Relaxed structures from a DFT study of 2,3-dimethyl-1,3-butadiene adsorbed on hydroxylated α-Al2O3(0001), with 15.3 bridging OH per nm²

They can include metastable forms and reference structures, such as a clean host or a free molecule. Learned potentials proposed many of the starting structures, and made any amorphous part.

The free adsorbate (C6H10), relaxed in r2SCAN+rVV10:
16
C6H10
C 1.491 -0.774 0.737
C 0.722 -0.081 -0.113
C 1.327 0.554 -1.332
C -0.722 0.081 0.113
C -1.491 0.776 -0.737
C -1.327 -0.555 1.331
H 1.093 -1.246 1.625
H 2.553 -0.886 0.559
H 2.397 0.357 -1.377
H 1.178 1.636 -1.33
H 0.869 0.171 -2.247
H -1.092 1.248 -1.624
H -2.553 0.888 -0.558
H -0.87 -0.172 2.246
H -2.397 -0.359 1.376
H -1.177 -1.637 1.329

A slab (Al49C6H31O84), relaxed in r2SCAN+rVV10 with the first 35 atoms held:
170
Lattice="12.5758 0 0 -6.2879 10.891 0 0 0 28" pbc="T T F"
Al 0.001 0 5
Al 8.085 1.556 5
Al 3.594 3.112 5
Al -0.897 4.668 5
Al 7.187 6.224 5
Al 2.696 7.78 5
Al -1.796 9.335 5
O 11.002 0.59 5.137
O 1.299 1.069 5.137
O 3.871 1.453 5.137
O 6.511 2.146 5.137
O 9.383 2.625 5.137
O -0.621 3.009 5.137
O 2.019 3.702 5.137
O 4.892 4.181 5.137
O 7.464 4.565 5.137
O -2.472 5.258 5.137
O 0.401 5.737 5.137
O 2.972 6.121 5.137
O 5.612 6.814 5.137
O -4.091 7.293 5.137
O -1.519 7.677 5.137
O 1.121 8.369 5.137
O 3.994 8.848 5.137
O 6.565 9.233 5.137
O -3.37 9.925 5.137
O -0.498 10.404 5.137
O 2.074 10.789 5.137
Al 5.391 1.038 6.002
Al 0.899 2.594 6.002
Al 8.984 4.149 6.002
Al 4.492 5.705 6.002
Al 0.001 7.261 6.002
Al -4.49 8.817 6.002
Al 3.594 10.373 6.002
Al 2.696 0.519 6.281
Al 10.78 2.075 6.281
Al 6.289 3.631 6.281
Al 1.797 5.187 6.281
Al -2.694 6.742 6.28
Al 5.39 8.299 6.281
Al 0.899 9.854 6.281
O 4.275 0.066 7.28
O 6.789 0.559 7.279
O 9.597 0.932 7.28
O -0.216 1.621 7.281
O 2.298 2.115 7.279
O 5.107 2.489 7.279
O 7.868 3.176 7.282
O 10.382 3.669 7.278
O 0.615 4.044 7.279
O 3.377 4.733 7.281
O 5.891 5.227 7.279
O 8.699 5.599 7.279
O -1.114 6.287 7.279
O 1.399 6.782 7.278
O 4.208 7.156 7.28
O 6.969 7.845 7.28
O -3.093 8.339 7.277
O -0.283 8.712 7.277
O 2.479 9.4 7.281
O 4.992 9.894 7.279
O -4.775 10.268 7.279
Al -0.898 4.666 8.15
Al -1.795 9.333 8.149
Al 8.085 1.553 8.154
Al 3.595 3.11 8.151
Al 7.188 6.222 8.151
Al 2.696 7.778 8.151
Al -6.287 10.89 8.15
Al 5.388 1.036 8.612
Al 0.896 2.594 8.611
Al 8.98 4.148 8.612
Al 4.49 5.706 8.612
Al -0.002 7.262 8.61
Al -4.494 8.817 8.611
Al 3.589 10.373 8.613
O 8.359 0.119 9.467
O 11.185 0.478 9.469
O 1.112 0.965 9.467
O 3.869 1.676 9.465
O 6.694 2.032 9.471
O 9.196 2.519 9.469
O -0.622 3.232 9.464
O 2.204 3.589 9.468
O 4.706 4.076 9.467
O 7.462 4.787 9.466
O -2.289 5.143 9.467
O 0.215 5.631 9.465
O 2.972 6.343 9.464
O 5.796 6.7 9.471
O 8.295 7.184 9.461
O -1.526 7.897 9.453
O 1.307 8.255 9.466
O 3.808 8.744 9.468
O 6.565 9.456 9.465
O -3.188 9.816 9.466
O -0.686 10.297 9.464
Al 2.697 0.516 10.385
Al 10.779 2.074 10.386
Al 6.29 3.628 10.387
Al 1.799 5.186 10.384
Al -2.697 6.74 10.383
Al 5.392 8.296 10.387
Al 0.895 9.848 10.393
Al 12.553 0.02 10.72
Al 8.061 1.571 10.727
Al 3.572 3.132 10.721
Al -0.919 4.689 10.72
Al 7.166 6.242 10.724
Al 2.674 7.8 10.722
Al -1.818 9.347 10.719
O -0.276 8.871 11.547
O 6.931 0.441 11.609
H 4.834 0.589 11.645
O 9.605 1.099 11.57
O -0.422 1.542 11.63
O 2.45 1.998 11.614
H 0.331 2.157 11.645
O 5.112 2.656 11.572
O 7.662 3.095 11.632
O -2.04 3.556 11.615
O 0.623 4.21 11.566
O 3.17 4.653 11.63
O 6.043 5.109 11.615
O 8.707 5.768 11.573
O -1.319 6.213 11.617
O 1.551 6.666 11.61
H -0.579 6.845 11.62
O 4.215 7.322 11.57
O 6.767 7.765 11.631
O -2.958 8.223 11.583
H 7.526 8.374 11.645
O 2.273 9.319 11.633
O 5.144 9.777 11.614
O -4.771 10.441 11.576
O -2.215 10.874 11.629
H 8.415 3.71 11.653
H 3.923 5.268 11.652
H 3.023 9.937 11.652
H 7.295 0.136 12.444
H 2.859 1.713 12.434
H -1.632 3.259 12.431
H 6.452 4.82 12.434
H 1.952 6.374 12.432
H 5.554 9.486 12.432
H 9.769 1.359 12.476
H 5.276 2.931 12.473
H 0.808 4.456 12.472
H 8.883 6.054 12.47
H 4.38 7.592 12.473
H -2.648 7.948 12.452
H -0.131 9.041 12.482
H -4.629 10.737 12.475
H -2.737 10.083 13.845
H -0.337 6.323 13.883
H -2.454 6.075 14.702
H -4.036 7.036 14.708
C -2.951 7.036 14.72
H -4.083 9.335 14.729
C -3.006 9.506 14.737
H -0.616 10.336 14.735
C -0.067 6.906 14.769
H 1.01 7.071 14.767
C -2.272 8.195 14.753
C -0.799 8.216 14.767
C -0.118 9.375 14.754
H 0.966 9.377 14.755
H -2.756 10.109 15.613
H -0.324 6.312 15.65

A slab (Al49C6H31O84), relaxed in r2SCAN+rVV10 with the first 35 atoms held:
170
Lattice="12.5758 0 0 -6.2879 10.891 0 0 0 28" pbc="T T F"
Al 0.001 0 5
Al 8.085 1.556 5
Al 3.594 3.112 5
Al -0.897 4.668 5
Al 7.187 6.224 5
Al 2.696 7.78 5
Al -1.796 9.335 5
O 11.002 0.59 5.137
O 1.299 1.069 5.137
O 3.871 1.453 5.137
O 6.511 2.146 5.137
O 9.383 2.625 5.137
O -0.621 3.009 5.137
O 2.019 3.702 5.137
O 4.892 4.181 5.137
O 7.464 4.565 5.137
O -2.472 5.258 5.137
O 0.401 5.737 5.137
O 2.972 6.121 5.137
O 5.612 6.814 5.137
O -4.091 7.293 5.137
O -1.519 7.677 5.137
O 1.121 8.369 5.137
O 3.994 8.848 5.137
O 6.565 9.233 5.137
O -3.37 9.925 5.137
O -0.498 10.404 5.137
O 2.074 10.789 5.137
Al 5.391 1.038 6.002
Al 0.899 2.594 6.002
Al 8.984 4.149 6.002
Al 4.492 5.705 6.002
Al 0.001 7.261 6.002
Al -4.49 8.817 6.002
Al 3.594 10.373 6.002
Al 2.696 0.519 6.281
Al 10.78 2.075 6.281
Al 6.289 3.631 6.281
Al 1.797 5.187 6.281
Al -2.694 6.742 6.28
Al 5.391 8.299 6.281
Al 0.899 9.854 6.28
O 4.277 0.066 7.279
O 6.789 0.56 7.279
O 9.598 0.933 7.279
O -0.217 1.622 7.28
O 2.298 2.115 7.279
O 5.107 2.489 7.28
O 7.868 3.177 7.282
O 10.382 3.671 7.279
O 0.615 4.045 7.28
O 3.377 4.733 7.282
O 5.891 5.226 7.279
O 8.699 5.599 7.279
O -1.114 6.288 7.28
O 1.399 6.782 7.279
O 4.208 7.156 7.279
O 6.969 7.845 7.279
O -3.093 8.338 7.276
O -0.283 8.712 7.278
O 2.479 9.401 7.28
O 4.991 9.895 7.278
O -4.775 10.268 7.277
Al -1.796 9.334 8.148
Al 0.002 -0.001 8.151
Al 8.086 1.555 8.151
Al 3.594 3.11 8.152
Al -0.897 4.667 8.152
Al 7.188 6.223 8.15
Al 2.696 7.778 8.15
Al 5.387 1.038 8.611
Al 0.895 2.594 8.612
Al 8.981 4.15 8.612
Al 4.489 5.705 8.612
Al -0.003 7.262 8.611
Al -4.493 8.818 8.611
Al 3.592 10.374 8.611
O 8.361 0.121 9.465
O 11.185 0.479 9.469
O 1.11 0.964 9.463
O 3.869 1.676 9.465
O 6.694 2.033 9.47
O 9.196 2.521 9.468
O -0.622 3.234 9.465
O 2.203 3.59 9.47
O 4.705 4.076 9.469
O 7.462 4.787 9.466
O -2.289 5.146 9.47
O 0.214 5.633 9.467
O 2.972 6.343 9.466
O 5.794 6.7 9.47
O 8.296 7.184 9.46
O -1.522 7.899 9.46
O 1.307 8.256 9.467
O 3.807 8.744 9.466
O 6.561 9.455 9.46
O -3.182 9.817 9.457
O -0.682 10.299 9.465
Al 2.693 0.514 10.385
Al 10.781 2.074 10.387
Al 6.288 3.629 10.387
Al 1.798 5.185 10.387
Al -2.695 6.742 10.39
Al 5.391 8.298 10.384
Al 0.901 9.852 10.384
Al 12.557 0.021 10.724
Al 8.062 1.576 10.723
Al 3.57 3.128 10.726
Al -0.921 4.692 10.724
Al 7.165 6.242 10.72
Al 2.674 7.799 10.721
Al -1.815 9.353 10.716
O 6.939 0.44 11.613
H 4.824 0.604 11.639
O 9.603 1.101 11.571
O -0.423 1.542 11.633
O 2.44 1.997 11.604
O 5.113 2.654 11.571
O 7.662 3.098 11.631
O -2.044 3.555 11.612
O 0.62 4.215 11.572
O 3.171 4.651 11.632
O 6.042 5.111 11.616
O 8.703 5.772 11.576
O -1.327 6.21 11.631
O 1.554 6.666 11.616
O 4.216 7.326 11.573
O 6.77 7.769 11.623
O -2.962 8.234 11.571
H 7.527 8.383 11.615
O -0.273 8.871 11.557
O 2.274 9.32 11.63
O 5.14 9.78 11.607
H 3.027 9.935 11.648
O -4.765 10.435 11.554
O -2.214 10.876 11.626
H 0.335 2.151 11.652
H 8.416 3.712 11.652
H 3.926 5.264 11.652
H -0.585 6.838 11.655
H 7.342 0.146 12.433
H 2.797 1.697 12.443
H -1.638 3.267 12.433
H 6.456 4.815 12.43
H 1.968 6.373 12.431
H 5.531 9.511 12.441
H 9.765 1.374 12.473
H 5.276 2.924 12.474
H 0.783 4.491 12.473
H 8.875 6.054 12.475
H 4.368 7.611 12.473
H -2.714 7.998 12.468
H -0.093 9.092 12.469
H -4.571 10.622 12.476
H 6.709 8.487 13.929
H -1.674 9.98 13.86
C 2.168 0.162 14.721
H 3.161 0.591 14.701
H 1.33 0.85 14.708
H -1.067 8.532 14.703
C -1.8 9.338 14.738
H 6.127 9.978 14.715
H -2.555 6.764 14.789
H 8.189 7.019 14.796
C -3.394 7.451 14.786
C -3.194 8.779 14.771
C 6.859 9.171 14.772
C -4.322 9.725 14.76
H -1.598 9.948 15.622
H 6.668 8.603 15.687

A slab (Al49C6H31O84), relaxed in r2SCAN+rVV10 with the first 35 atoms held:
170
Lattice="12.5758 0 0 -6.2879 10.891 0 0 0 28" pbc="T T F"
Al 0.001 0 5
Al 8.085 1.556 5
Al 3.594 3.112 5
Al -0.897 4.668 5
Al 7.187 6.224 5
Al 2.696 7.78 5
Al -1.796 9.335 5
O 11.002 0.59 5.137
O 1.299 1.069 5.137
O 3.871 1.453 5.137
O 6.511 2.146 5.137
O 9.383 2.625 5.137
O -0.621 3.009 5.137
O 2.019 3.702 5.137
O 4.892 4.181 5.137
O 7.464 4.565 5.137
O -2.472 5.258 5.137
O 0.401 5.737 5.137
O 2.972 6.121 5.137
O 5.612 6.814 5.137
O -4.091 7.293 5.137
O -1.519 7.677 5.137
O 1.121 8.369 5.137
O 3.994 8.848 5.137
O 6.565 9.233 5.137
O -3.37 9.925 5.137
O -0.498 10.404 5.137
O 2.074 10.789 5.137
Al 5.391 1.038 6.002
Al 0.899 2.594 6.002
Al 8.984 4.149 6.002
Al 4.492 5.705 6.002
Al 0.001 7.261 6.002
Al -4.49 8.817 6.002
Al 3.594 10.373 6.002
Al 2.696 0.519 6.281
Al 10.78 2.075 6.28
Al 6.289 3.631 6.281
Al 1.797 5.187 6.281
Al -2.694 6.743 6.281
Al 5.391 8.299 6.281
Al 0.899 9.854 6.28
O 4.276 0.065 7.28
O 6.789 0.559 7.278
O 9.597 0.933 7.279
O -0.217 1.622 7.28
O 2.297 2.116 7.277
O 5.107 2.489 7.279
O 7.868 3.177 7.281
O 10.382 3.671 7.279
O 0.614 4.045 7.278
O 3.378 4.733 7.28
O 5.891 5.227 7.279
O 8.699 5.601 7.28
O -1.114 6.289 7.281
O 1.399 6.783 7.279
O 4.208 7.157 7.28
O 6.97 7.844 7.28
O -3.092 8.338 7.278
O -0.283 8.712 7.279
O 2.479 9.401 7.281
O 4.992 9.895 7.278
O -4.774 10.268 7.278
Al 0.002 -0.001 8.149
Al 8.085 1.555 8.151
Al 3.594 3.11 8.151
Al -0.897 4.666 8.15
Al 7.188 6.223 8.152
Al 2.697 7.778 8.151
Al -1.796 9.334 8.15
Al 5.385 1.039 8.612
Al 0.897 2.594 8.611
Al 8.98 4.151 8.612
Al 4.489 5.705 8.612
Al -0.002 7.262 8.611
Al -4.494 8.819 8.613
Al 3.591 10.374 8.611
O 8.361 0.121 9.465
O 11.184 0.478 9.468
O 1.11 0.963 9.461
O 3.866 1.676 9.461
O 6.695 2.033 9.469
O 9.197 2.521 9.467
O -0.622 3.233 9.464
O 2.203 3.593 9.464
O 4.705 4.076 9.468
O 7.462 4.789 9.466
O -2.289 5.146 9.469
O 0.214 5.633 9.467
O 2.971 6.344 9.465
O 5.796 6.701 9.471
O 8.298 7.189 9.468
O -1.52 7.9 9.463
O 1.305 8.257 9.469
O 3.807 8.745 9.467
O 6.559 9.454 9.459
O -3.186 9.813 9.469
O -0.682 10.299 9.465
Al 2.693 0.517 10.398
Al 10.781 2.074 10.385
Al 6.288 3.629 10.388
Al 1.798 5.184 10.386
Al -2.694 6.742 10.386
Al 5.391 8.297 10.388
Al 0.901 9.853 10.385
Al 12.555 0.018 10.718
Al 8.063 1.577 10.722
Al 3.568 3.127 10.722
Al -0.921 4.689 10.721
Al 7.164 6.244 10.724
Al 2.673 7.799 10.722
Al -1.816 9.357 10.719
O 6.943 0.442 11.616
H 4.817 0.612 11.647
O 9.605 1.101 11.571
O -0.417 1.545 11.627
O 2.436 2.001 11.59
H 0.344 2.152 11.619
O 5.113 2.651 11.562
O 7.662 3.098 11.631
O -2.044 3.555 11.611
H 8.414 3.713 11.65
O 0.619 4.214 11.57
O 3.17 4.65 11.633
O 6.04 5.11 11.613
O 8.706 5.768 11.569
O -1.321 6.21 11.63
O 1.551 6.666 11.613
H -0.568 6.825 11.648
O 4.214 7.324 11.571
O 6.765 7.766 11.632
O -2.938 8.224 11.614
H 7.514 8.386 11.649
O -0.275 8.877 11.567
O 2.274 9.321 11.63
O 5.144 9.78 11.615
O -4.77 10.432 11.557
O -2.213 10.877 11.625
H 3.925 5.262 11.652
H 3.028 9.934 11.651
H 7.355 0.147 12.431
H -1.639 3.27 12.434
H 6.438 4.816 12.436
H 1.957 6.376 12.433
H -2.533 7.928 12.432
H 5.559 9.501 12.435
H 9.763 1.376 12.473
H 2.778 1.758 12.457
H 5.269 2.884 12.476
H 0.783 4.487 12.473
H 8.873 6.032 12.473
H 4.378 7.601 12.472
H -0.1 9.133 12.472
H -4.657 10.664 12.482
H 0.633 2.356 13.905
H -2.508 10.062 13.893
H -0.048 0.353 14.694
H 4.508 1.218 14.664
C 3.679 1.912 14.701
H 3.912 2.97 14.668
H 1.683 3.517 14.735
C -5.507 10.551 14.748
C 2.06 0.068 14.787
C 2.402 1.501 14.765
C 1.284 2.503 14.772
H -3.508 8.944 14.841
H 6.831 9.493 14.752
C -3.109 9.958 14.802
H 0.666 2.402 15.668
H -2.454 10.108 15.664

A slab (Al49C6H31O84), relaxed in r2SCAN+rVV10 with the first 35 atoms held:
170
Lattice="12.5758 0 0 -6.2879 10.891 0 0 0 28" pbc="T T F"
Al 0.001 0 5
Al 8.085 1.556 5
Al 3.594 3.112 5
Al -0.897 4.668 5
Al 7.187 6.224 5
Al 2.696 7.78 5
Al -1.796 9.335 5
O 11.002 0.59 5.137
O 1.299 1.069 5.137
O 3.871 1.453 5.137
O 6.511 2.146 5.137
O 9.383 2.625 5.137
O -0.621 3.009 5.137
O 2.019 3.702 5.137
O 4.892 4.181 5.137
O 7.464 4.565 5.137
O -2.472 5.258 5.137
O 0.401 5.737 5.137
O 2.972 6.121 5.137
O 5.612 6.814 5.137
O -4.091 7.293 5.137
O -1.519 7.677 5.137
O 1.121 8.369 5.137
O 3.994 8.848 5.137
O 6.565 9.233 5.137
O -3.37 9.925 5.137
O -0.498 10.404 5.137
O 2.074 10.789 5.137
Al 5.391 1.038 6.002
Al 0.899 2.594 6.002
Al 8.984 4.149 6.002
Al 4.492 5.705 6.002
Al 0.001 7.261 6.002
Al -4.49 8.817 6.002
Al 3.594 10.373 6.002
Al 2.696 0.519 6.28
Al 10.78 2.075 6.281
Al 6.289 3.631 6.281
Al 1.797 5.187 6.281
Al -2.694 6.742 6.281
Al 5.39 8.299 6.281
Al 0.899 9.854 6.28
O 4.274 0.066 7.279
O 6.789 0.559 7.277
O 9.598 0.933 7.279
O -0.216 1.622 7.281
O 2.297 2.116 7.278
O 5.106 2.489 7.278
O 7.869 3.178 7.28
O 10.382 3.671 7.279
O 0.615 4.045 7.279
O 3.377 4.733 7.28
O 5.891 5.227 7.279
O 8.7 5.601 7.28
O -1.115 6.288 7.281
O 1.399 6.782 7.279
O 4.208 7.157 7.28
O 6.97 7.845 7.282
O -3.092 8.338 7.278
O -0.283 8.711 7.278
O 2.479 9.4 7.281
O 4.992 9.894 7.279
O -4.775 10.268 7.279
Al 3.595 3.11 8.15
Al -1.795 9.335 8.149
Al 0.002 -0.001 8.151
Al 8.085 1.555 8.15
Al -0.897 4.666 8.152
Al 7.188 6.222 8.152
Al 2.696 7.778 8.152
Al 5.387 1.038 8.611
Al 0.896 2.595 8.611
Al 8.98 4.149 8.612
Al 4.489 5.707 8.612
Al -0.002 7.262 8.611
Al -4.494 8.817 8.612
Al 3.59 10.374 8.612
O 8.359 0.121 9.462
O 11.186 0.478 9.468
O 1.113 0.966 9.467
O 3.866 1.677 9.459
O 6.695 2.037 9.464
O 9.198 2.52 9.467
O -0.623 3.233 9.465
O 2.202 3.591 9.469
O 4.704 4.077 9.465
O 7.462 4.788 9.466
O -2.289 5.145 9.47
O 0.213 5.632 9.467
O 2.971 6.345 9.465
O 5.796 6.701 9.471
O 8.298 7.187 9.467
O -1.521 7.898 9.464
O 1.303 8.257 9.47
O 3.807 8.745 9.467
O 6.565 9.456 9.466
O -3.19 9.811 9.469
O -0.686 10.296 9.458
Al 2.697 0.518 10.387
Al 10.781 2.074 10.386
Al 6.287 3.629 10.387
Al 1.798 5.187 10.387
Al -2.694 6.74 10.386
Al 5.39 8.297 10.388
Al 0.896 9.853 10.389
Al 12.554 0.02 10.721
Al 8.064 1.572 10.72
Al 3.568 3.131 10.72
Al -0.92 4.688 10.723
Al 7.164 6.243 10.724
Al 2.672 7.803 10.724
Al -1.816 9.352 10.717
O 6.921 0.452 11.584
H 4.822 0.601 11.642
O 9.605 1.096 11.566
O -0.421 1.541 11.63
O 2.456 1.996 11.619
O 5.111 2.659 11.559
O 7.666 3.095 11.629
O -2.044 3.554 11.612
H 8.42 3.709 11.649
O 0.622 4.21 11.569
O 3.17 4.653 11.63
O 6.041 5.109 11.613
H 3.925 5.266 11.65
O 8.706 5.767 11.57
O -1.32 6.21 11.631
O 1.549 6.667 11.612
O 4.213 7.324 11.571
O 6.764 7.764 11.632
O -2.939 8.22 11.614
O -0.28 8.886 11.577
O 2.267 9.323 11.628
O 5.144 9.778 11.613
O -4.771 10.439 11.58
O -2.218 10.876 11.614
H 0.331 2.158 11.65
H -0.567 6.825 11.653
H 7.516 8.38 11.658
H 3.012 9.947 11.656
H 2.884 1.72 12.436
H -1.644 3.266 12.436
H 6.436 4.815 12.437
H 1.952 6.378 12.434
H -2.521 7.921 12.425
H 5.551 9.49 12.433
H 7.204 0.177 12.46
H 9.776 1.345 12.474
H 5.242 2.893 12.477
H 0.79 4.472 12.473
H 8.87 6.037 12.473
H 4.378 7.594 12.473
H -0.118 9.189 12.473
H -4.632 10.766 12.468
H 6.892 2.228 13.838
H -2.427 9.813 13.82
H 7.683 0.155 14.727
H 3.099 0.894 14.746
C 5.196 1.239 14.743
C 6.283 2.276 14.748
H -1.376 8.672 14.687
H 0.859 9.284 14.7
C -1.799 9.677 14.705
C 0.581 10.332 14.713
C -0.708 10.709 14.723
C 3.907 1.613 14.752
H 3.631 2.661 14.773
H 5.854 3.276 14.817
H 6.955 2.144 15.6
H -2.437 9.761 15.588
